Relaxed structures from a DFT study of one Ni atom on free-standing monolayer h-BN with a four-atom hole (one N and its three neighbours)

They can include metastable forms and reference structures, such as a clean host or a free molecule. Learned potentials proposed many of the starting structures, and made any amorphous part.

A slab (B33N35Ni), relaxed in r2SCAN+rVV10:
69
Lattice="14.9964 0 0 -7.4982 12.9873 0 0 0 14" pbc="T T F"
N -1.227 2.293 6.684
N 2.564 0.035 6.827
B 12.507 2.893 6.906
N 5.013 0.028 7.023
B 3.764 0.769 7.026
N 11.283 2.152 7.016
B 0.021 2.838 7.017
N -2.497 4.351 6.99
B 11.25 5.074 7.047
B -5.065 11.607 7.048
B -2.517 11.574 7.041
N 7.521 0.014 7.077
N 10.046 0.001 7.095
B 6.273 0.741 7.067
B 8.79 0.726 7.087
B 11.355 0.698 7.068
N 6.277 2.182 7.114
N 8.779 2.17 7.093
B 7.53 2.896 7.122
B 10.034 2.883 7.062
N 0.011 4.323 7.103
N 10.014 4.336 7.068
B -1.246 5.054 7.062
B 8.767 5.062 7.124
N -3.76 6.525 7.084
N -1.258 6.504 7.103
N 8.753 6.511 7.148
B -2.51 7.239 7.09
B -0.012 7.223 7.143
B 9.986 7.259 7.121
N -5.031 8.715 7.129
N -2.522 8.688 7.088
N -0.02 8.668 7.134
B -3.778 9.423 7.086
B -1.269 9.399 7.099
N -1.269 10.844 7.076
N 1.228 10.828 7.125
N -3.781 10.871 7.054
N 8.693 10.911 7.15
B 2.479 11.547 7.127
B 4.924 11.536 7.139
B -0.012 11.558 7.09
Ni 7.235 12.084 7.116
N 5.103 12.934 7.102
N 3.784 2.193 7.152
B 2.531 2.884 7.218
B 5.032 2.906 7.165
N 2.508 4.335 7.241
N 5.018 4.344 7.219
N 7.518 4.341 7.153
B 1.252 5.047 7.186
B 3.759 5.052 7.24
B 6.268 5.06 7.197
N 1.238 6.492 7.187
N 3.743 6.492 7.236
N 6.254 6.504 7.212
B 2.486 7.209 7.21
B 4.993 7.206 7.225
B 7.505 7.226 7.186
N 2.475 8.649 7.193
N 4.978 8.646 7.212
N 7.49 8.672 7.191
B 6.237 9.343 7.191
B 1.229 9.385 7.152
B 3.719 9.367 7.192
B 8.707 9.465 7.164
N 3.695 10.797 7.16
N 6.138 10.768 7.16
N 1.278 2.224 7.316

A slab (B33N35Ni), relaxed in r2SCAN+rVV10:
69
Lattice="14.9964 0 0 -7.4982 12.9873 0 0 0 14" pbc="T T F"
N 1.223 2.281 6.684
N 12.428 0.022 6.825
B 2.486 2.881 6.904
N 9.98 0.016 7.024
B 11.229 0.758 7.026
N 3.71 2.141 7.012
B -0.025 2.826 7.016
N 2.493 4.339 6.987
B 3.742 5.062 7.041
B 2.513 11.562 7.04
B 5.061 11.595 7.043
N 7.472 0.002 7.075
B 3.637 0.686 7.061
B 6.203 0.714 7.083
B 8.72 0.729 7.066
N 6.213 2.158 7.089
N 8.715 2.17 7.111
B 4.959 2.871 7.057
B 7.462 2.884 7.116
N -0.015 4.311 7.1
N 4.979 4.324 7.061
N 7.474 4.329 7.144
B 1.243 5.042 7.058
B 6.226 5.05 7.115
N 1.254 6.492 7.099
N 3.756 6.513 7.078
N 6.24 6.499 7.135
B 0.008 7.211 7.136
B 2.506 7.227 7.085
B 5.007 7.247 7.112
N 0.016 8.656 7.128
N 2.518 8.676 7.085
N 5.027 8.703 7.119
B -1.233 9.373 7.142
B 1.265 9.387 7.095
B 3.774 9.411 7.081
N -6.142 10.756 7.132
N -3.699 10.785 7.138
N -1.232 10.816 7.116
N 1.265 10.832 7.075
N 3.777 10.859 7.051
N 6.3 10.898 7.14
B -4.928 11.524 7.117
B -2.483 11.535 7.115
B 0.008 11.547 7.086
Ni 7.758 12.072 7.104
N -5.107 12.922 7.088
N -2.552 12.977 7.087
N 11.209 2.182 7.15
B 9.961 2.894 7.16
B 12.462 2.872 7.215
N 9.975 4.332 7.209
N 12.484 4.323 7.234
B -1.256 5.035 7.179
B 8.725 5.048 7.185
B 11.233 5.04 7.229
N -1.242 6.48 7.178
N 8.738 6.492 7.194
N 11.25 6.48 7.221
B -2.49 7.197 7.197
B 7.488 7.214 7.169
B 10 7.194 7.205
N -4.982 8.634 7.187
N -2.479 8.637 7.177
N 7.502 8.66 7.171
B 8.755 9.331 7.166
B -3.723 9.355 7.17
B 6.286 9.453 7.15
N 13.714 2.213 7.316

A slab (B33N35Ni), relaxed in r2SCAN+rVV10:
69
Lattice="14.9964 0 0 -7.4982 12.9873 0 0 0 14" pbc="T T F"
N 12.551 0.265 6.75
N 1.19 2.206 6.657
B -0.122 2.672 6.742
B 2.457 2.844 6.714
N 2.476 4.309 6.717
N 4.962 4.325 6.749
B 1.213 4.989 6.743
B 3.726 5.061 6.732
N 3.764 6.525 6.738
B 2.518 7.237 6.747
N 7.482 0.007 6.798
N 10.002 0.05 6.772
B 3.634 0.654 6.814
B 6.204 0.712 6.803
B 8.724 0.748 6.788
B 11.232 0.821 6.775
N 13.547 1.993 6.783
N 3.691 2.111 6.754
N 6.194 2.158 6.782
N 8.682 2.188 6.799
N 11.137 2.229 6.805
B 4.939 2.864 6.762
B 7.434 2.899 6.794
B 9.909 2.93 6.815
B 12.407 2.851 6.806
N -0.055 4.214 6.763
N 7.453 4.347 6.804
N 12.471 4.298 6.825
N 9.948 4.359 6.842
B -1.263 4.993 6.805
B 6.21 5.069 6.778
B 8.705 5.075 6.843
N -1.225 6.448 6.829
N 1.261 6.466 6.758
N 6.24 6.526 6.783
B 0.024 7.193 6.802
B 7.493 7.248 6.847
B 5.016 7.283 6.759
N 0.052 8.648 6.816
N 2.563 8.709 6.754
N 5.067 8.758 6.76
B 1.301 9.401 6.782
B 3.827 9.485 6.751
B 6.333 9.516 6.807
N 1.311 10.851 6.783
N 3.869 10.967 6.755
N 6.406 11.001 6.766
B 0.042 11.55 6.809
B 2.563 11.603 6.766
B 5.181 11.759 6.759
N -2.548 12.961 6.837
B 11.226 5.034 6.854
N -3.735 6.471 6.898
N 8.735 6.514 6.885
B -2.468 7.175 6.889
B 10.013 7.194 6.943
N -2.442 8.616 6.933
N 7.525 8.698 6.887
B -1.199 9.36 6.873
N -1.195 10.808 6.859
B -2.45 11.519 6.911
Ni 7.935 12.109 6.853
N -5.118 12.864 6.904
N -4.95 8.624 7.044
B -3.685 9.328 7.025
N -3.652 10.761 7.048
B 8.79 9.343 7.079
B -4.889 11.464 7.122
N -6.077 10.724 7.343

A slab (B33N35Ni), relaxed in r2SCAN+rVV10:
69
Lattice="14.9964 0 0 -7.4982 12.9873 0 0 0 14" pbc="T T F"
N 13.715 2.211 6.682
N 11.209 2.18 6.843
B 9.961 2.892 6.835
B 12.462 2.871 6.779
N 9.975 4.33 6.786
N 12.484 4.322 6.759
B -1.256 5.033 6.815
B 8.725 5.047 6.815
B 11.234 5.039 6.764
N -1.242 6.478 6.814
N 8.739 6.49 6.806
N 11.25 6.478 6.77
B -2.49 7.195 6.791
B 7.488 7.213 6.837
B 10 7.192 6.789
N -4.981 8.633 6.804
N -2.479 8.636 6.808
N 7.503 8.659 6.834
B 8.756 9.329 6.831
B -3.722 9.353 6.816
B -1.233 9.372 6.845
N -3.699 10.784 6.847
N 7.472 0 6.918
B 3.638 0.685 6.938
B 6.203 0.713 6.914
B 8.72 0.727 6.929
N 6.214 2.157 6.913
N 8.716 2.168 6.886
B 4.959 2.869 6.948
B 7.463 2.883 6.885
N -0.015 4.309 6.899
N 4.979 4.322 6.948
N 7.475 4.327 6.861
B 1.243 5.04 6.944
B 6.226 5.048 6.894
N 1.254 6.491 6.903
N 3.756 6.511 6.933
N 6.24 6.497 6.875
B 0.008 7.209 6.858
B 2.506 7.225 6.92
B 5.007 7.245 6.899
N 0.017 8.654 6.863
N 2.519 8.674 6.918
N 5.028 8.701 6.89
B 1.265 9.386 6.901
B 3.774 9.409 6.923
B 6.286 9.451 6.856
N -6.141 10.755 6.863
N -1.231 10.815 6.871
N 1.265 10.83 6.919
N 3.778 10.858 6.949
N 6.301 10.897 6.862
B -4.928 11.522 6.875
B -2.482 11.534 6.873
B 0.008 11.545 6.905
Ni 7.758 12.071 6.896
N -5.107 12.921 6.909
N -2.552 12.975 6.907
N 9.98 0.015 6.971
B 11.229 0.756 6.968
N 3.71 2.139 6.992
B -0.025 2.825 6.984
N 2.493 4.337 7.02
B 3.743 5.06 6.968
B 2.514 11.56 6.956
B 5.061 11.593 6.956
B 2.485 2.879 7.101
N 12.43 0.021 7.168
N 1.222 2.279 7.318

A slab (B33N35Ni), relaxed in r2SCAN+rVV10:
69
Lattice="14.9964 0 0 -7.4982 12.9873 0 0 0 14" pbc="T T F"
N -6.077 10.723 6.668
B 8.79 9.343 6.935
B -4.889 11.463 6.891
N -4.949 8.623 6.975
B -3.685 9.328 6.995
N -3.651 10.76 6.968
N -3.735 6.472 7.131
N 8.735 6.514 7.136
B -2.468 7.175 7.138
B 10.013 7.194 7.08
N -2.442 8.616 7.093
N 7.525 8.699 7.126
B -2.45 11.519 7.107
N -5.118 12.863 7.107
N 7.482 0.007 7.223
N 10.003 0.051 7.25
B 3.634 0.653 7.197
B 6.204 0.711 7.215
B 8.724 0.748 7.235
B 11.232 0.822 7.247
N 13.546 1.992 7.236
N 6.194 2.158 7.234
N 8.682 2.188 7.226
N 11.137 2.229 7.222
B 4.938 2.864 7.249
B 7.434 2.899 7.226
B 9.908 2.93 7.212
B 12.407 2.851 7.219
N 7.453 4.347 7.215
N 12.471 4.298 7.204
N 9.948 4.36 7.187
B -1.264 4.993 7.22
B 11.226 5.035 7.176
B 6.209 5.069 7.235
B 8.705 5.075 7.181
N -1.225 6.449 7.198
N 6.24 6.527 7.229
B 0.024 7.193 7.221
B 7.493 7.248 7.168
N 0.052 8.648 7.209
B -1.199 9.36 7.152
B 1.301 9.401 7.239
B 6.333 9.516 7.205
N -1.195 10.808 7.163
N 1.311 10.851 7.239
N 6.406 11.001 7.246
B 0.042 11.55 7.213
Ni 7.936 12.108 7.158
N -2.548 12.961 7.178
N 12.552 0.266 7.268
N 3.691 2.111 7.253
N 1.19 2.206 7.332
B -0.123 2.672 7.267
B 2.457 2.844 7.287
N -0.055 4.214 7.253
N 2.476 4.309 7.289
N 4.962 4.325 7.259
B 1.213 4.989 7.269
B 3.726 5.061 7.275
N 1.261 6.466 7.258
N 3.764 6.525 7.272
B 2.518 7.237 7.266
B 5.016 7.283 7.251
N 2.564 8.709 7.263
N 5.067 8.758 7.251
B 3.827 9.485 7.263
N 3.869 10.967 7.262
B 2.563 11.604 7.254
B 5.181 11.759 7.257
